Relaxed structures from a DFT study of one Zn atom on free-standing monolayer 1H-WS2 with one W vacancy

They can include metastable forms and reference structures, such as a clean host or a free molecule. Learned potentials proposed many of the starting structures, and made any amorphous part.

A slab (S54W26Zn), relaxed in r2SCAN+rVV10:
81
Lattice="14.2655 8.2362 0 -14.2655 8.2362 0 0 0 17" pbc="T T F"
S -3.187 1.847 6.945
S -0.028 1.98 6.93
S -7.923 4.575 6.932
S -4.773 4.593 6.934
S 4.718 4.578 6.934
S 7.882 4.582 6.935
S -1.623 4.653 6.929
S 1.563 4.663 6.925
S -12.592 7.269 6.93
S -9.473 7.306 6.925
S -6.352 7.335 6.935
S 6.309 7.325 6.933
S 9.457 7.325 6.931
S 12.606 7.31 6.937
S -3.197 7.361 6.932
S -0.027 7.371 6.932
S 3.149 7.352 6.935
S -7.969 10.081 6.934
S -4.795 10.085 6.933
S -1.615 10.095 6.933
S 1.564 10.09 6.934
S 4.748 10.071 6.931
S 7.908 10.074 6.933
S -3.221 12.811 6.931
S -0.021 12.837 6.945
S 3.191 12.789 6.929
S 3.087 1.814 6.97
Zn 0.001 0.033 8.497
W -4.778 2.761 8.499
W -1.637 2.842 8.5
W 4.708 2.75 8.5
W 1.512 2.869 8.5
W -9.498 5.484 8.5
W -6.351 5.502 8.5
W -3.203 5.538 8.5
W 3.151 5.525 8.5
W 6.3 5.497 8.499
W 9.466 5.497 8.499
W -0.027 5.552 8.5
W -11.053 8.159 8.5
W 7.888 8.243 8.499
W 11.03 8.234 8.498
W -7.932 8.251 8.5
W -4.779 8.261 8.499
W -1.614 8.273 8.499
W 1.562 8.269 8.499
W 4.737 8.25 8.499
W -6.382 10.992 8.499
W -3.21 10.993 8.499
W -0.026 11.002 8.499
W 3.167 10.977 8.5
W 6.33 10.986 8.499
W -1.647 13.719 8.498
W 1.616 13.681 8.5
S 3.088 1.815 10.031
S -3.187 1.847 10.053
S -0.03 1.98 10.07
S -7.923 4.575 10.067
S -4.774 4.593 10.065
S 4.719 4.579 10.066
S 7.882 4.583 10.063
S -1.623 4.653 10.07
S 1.563 4.665 10.075
S -9.472 7.305 10.075
S -6.351 7.335 10.064
S 6.309 7.326 10.066
S 9.457 7.325 10.066
S 12.607 7.311 10.059
S -3.197 7.361 10.067
S -0.027 7.371 10.067
S 3.149 7.352 10.064
S -7.968 10.081 10.066
S -4.794 10.085 10.066
S -1.615 10.096 10.065
S 1.563 10.09 10.065
S 4.748 10.071 10.067
S 7.908 10.073 10.065
S -3.221 12.811 10.066
S -0.022 12.836 10.053
S 3.19 12.788 10.07
S 1.672 15.504 10.07

A slab (S54W26Zn), relaxed in r2SCAN+rVV10:
81
Lattice="14.2655 8.2362 0 -14.2655 8.2362 0 0 0 17" pbc="T T F"
S -0.001 1.899 6.936
S -7.896 4.561 6.933
S -4.743 4.571 6.936
S -1.588 4.609 6.933
S 1.586 4.61 6.934
S 4.741 4.572 6.936
S 7.894 4.561 6.933
S -12.562 7.269 6.932
S -9.445 7.301 6.926
S -6.318 7.312 6.932
S -3.162 7.333 6.934
S -0.001 7.343 6.937
S 3.16 7.333 6.934
S 6.315 7.312 6.932
S 9.444 7.301 6.927
S 12.561 7.27 6.934
S -7.929 10.06 6.934
S -4.765 10.058 6.935
S -1.58 10.084 6.933
S 1.578 10.084 6.933
S 4.763 10.058 6.935
S 7.927 10.06 6.934
S -3.226 12.779 6.928
S 3.224 12.779 6.928
S -3.16 1.825 6.952
S 3.159 1.825 6.951
S -0.001 12.873 6.962
W -1.591 2.799 8.504
W 1.589 2.8 8.504
W -9.47 5.473 8.499
W -6.322 5.485 8.5
W -3.167 5.507 8.501
W -0.001 5.514 8.502
W 3.165 5.507 8.502
W 6.319 5.485 8.501
W 9.468 5.473 8.5
W -11.008 8.206 8.5
W -7.893 8.228 8.5
W -4.748 8.233 8.5
W 4.746 8.233 8.5
W 7.891 8.228 8.5
W 11.006 8.206 8.501
W -1.584 8.256 8.5
W 1.582 8.256 8.5
W -9.513 10.977 8.501
W -6.354 10.973 8.5
W -3.182 10.969 8.5
W -0.001 11.007 8.499
W 3.18 10.97 8.499
W 6.351 10.973 8.5
W 9.511 10.977 8.501
W -1.688 13.719 8.499
W 1.685 13.719 8.497
Zn 0 16.461 8.499
S -0.001 12.874 10.034
S 3.16 1.823 10.052
S -0.001 1.903 10.074
S -7.897 4.561 10.067
S -4.744 4.572 10.066
S -1.589 4.612 10.071
S 1.587 4.612 10.072
S 4.742 4.572 10.066
S 7.895 4.561 10.068
S -12.566 7.271 10.063
S -9.446 7.3 10.074
S -6.318 7.312 10.069
S -3.162 7.334 10.067
S -0.001 7.344 10.065
S 3.16 7.334 10.067
S 6.315 7.312 10.068
S 9.443 7.3 10.074
S 12.562 7.27 10.065
S -7.928 10.059 10.067
S -4.765 10.059 10.065
S -1.58 10.085 10.066
S 1.578 10.086 10.066
S 4.763 10.059 10.065
S 7.926 10.06 10.067
S 11.103 10.06 10.053
S -3.225 12.78 10.071
S 3.222 12.78 10.07
